Relaxed structures from a DFT study of the recoil ejection of F from the surface of fluorinated monoclinic HfO2(001), with 7.6 bridging F per nm²

They can include metastable forms, forms that only their symmetry keeps from distorting, and reference structures, such as a clean host or a free molecule. Many lattices were held, and may come from another functional. Learned potentials proposed many of the starting structures, and made any amorphous part.

A slab (16 F, 32 Hf and 56 O atoms), relaxed in r2SCAN with the first 28 atoms held:
104
Lattice="10.179 0 0 0 10.3684 0 0 0 24.4" pbc="T T F"
F 4.031 1.17 2
F 9.121 1.17 2
F 4.032 6.354 2
F 9.121 6.354 2
O 4.256 3.743 2.235
O 9.346 3.743 2.235
O 4.256 8.927 2.235
O 9.346 8.927 2.235
F 1.398 0.967 2.609
F 6.487 0.967 2.609
F 1.398 6.151 2.609
F 6.488 6.151 2.609
Hf 3.034 4.912 3.149
Hf 8.123 4.912 3.149
Hf 3.034 10.096 3.149
Hf 8.123 10.096 3.149
Hf 0.001 2.387 3.374
Hf 5.09 2.387 3.374
Hf 0.001 7.572 3.374
Hf 5.09 7.572 3.374
O 1.676 3.53 3.748
O 6.765 3.53 3.748
O 1.676 8.714 3.748
O 6.765 8.714 3.748
O 3.606 1.24 4.465
O 8.695 1.24 4.466
O 3.606 6.424 4.466
O 8.695 6.424 4.465
O 4.026 3.896 4.772
O 9.116 3.896 4.772
O 4.026 9.08 4.772
O 9.116 9.081 4.772
O 0.847 1.603 5.261
O 5.937 1.603 5.261
O 0.847 6.788 5.261
O 5.937 6.788 5.261
Hf 2.455 2.775 5.661
Hf 7.545 2.775 5.66
Hf 2.455 7.959 5.66
Hf 7.545 7.959 5.66
Hf 4.709 0.23 6.113
Hf 9.798 0.23 6.113
Hf 4.709 5.414 6.113
Hf 9.798 5.414 6.113
O 1.268 4.217 6.449
O 6.357 4.217 6.449
O 1.268 9.401 6.449
O 6.357 9.401 6.449
O 3.143 1.325 7.043
O 8.232 1.325 7.043
O 3.143 6.509 7.043
O 8.232 6.509 7.042
O 3.614 3.846 7.347
O 8.704 3.846 7.347
O 3.614 9.03 7.347
O 8.704 9.03 7.347
O 0.397 0.952 7.949
O 5.487 0.952 7.949
O 0.397 6.136 7.949
O 5.487 6.136 7.949
Hf 2.049 4.94 8.28
Hf 7.139 4.939 8.28
Hf 2.049 10.124 8.28
Hf 7.139 10.124 8.28
Hf 4.297 2.401 8.732
Hf 9.386 2.401 8.732
Hf 4.297 7.585 8.732
Hf 9.386 7.585 8.732
O 0.824 3.559 9.12
O 5.913 3.559 9.12
O 0.824 8.743 9.12
O 5.914 8.743 9.12
O 2.722 1.273 9.623
O 7.812 1.274 9.623
O 2.722 6.458 9.623
O 7.812 6.458 9.623
O 3.157 3.928 9.92
O 8.246 3.928 9.92
O 3.157 9.112 9.92
O 8.246 9.112 9.92
O 5.063 1.662 10.661
O 10.152 1.663 10.661
O 5.063 6.847 10.661
O 10.153 6.847 10.661
Hf 1.658 2.783 11.01
Hf 6.748 2.783 11.01
Hf 1.659 7.967 11.01
Hf 6.748 7.967 11.01
Hf 3.708 0.272 11.246
Hf 8.798 0.272 11.246
Hf 3.708 5.456 11.246
Hf 8.797 5.456 11.246
F 0.27 4.223 11.743
F 5.36 4.223 11.743
F 0.27 9.407 11.743
F 5.359 9.408 11.744
O 2.487 1.442 12.158
O 7.577 1.441 12.158
O 2.487 6.626 12.159
O 7.577 6.626 12.158
F 2.714 4.01 12.373
F 7.804 4.01 12.373
F 2.715 9.194 12.372
F 7.804 9.194 12.373
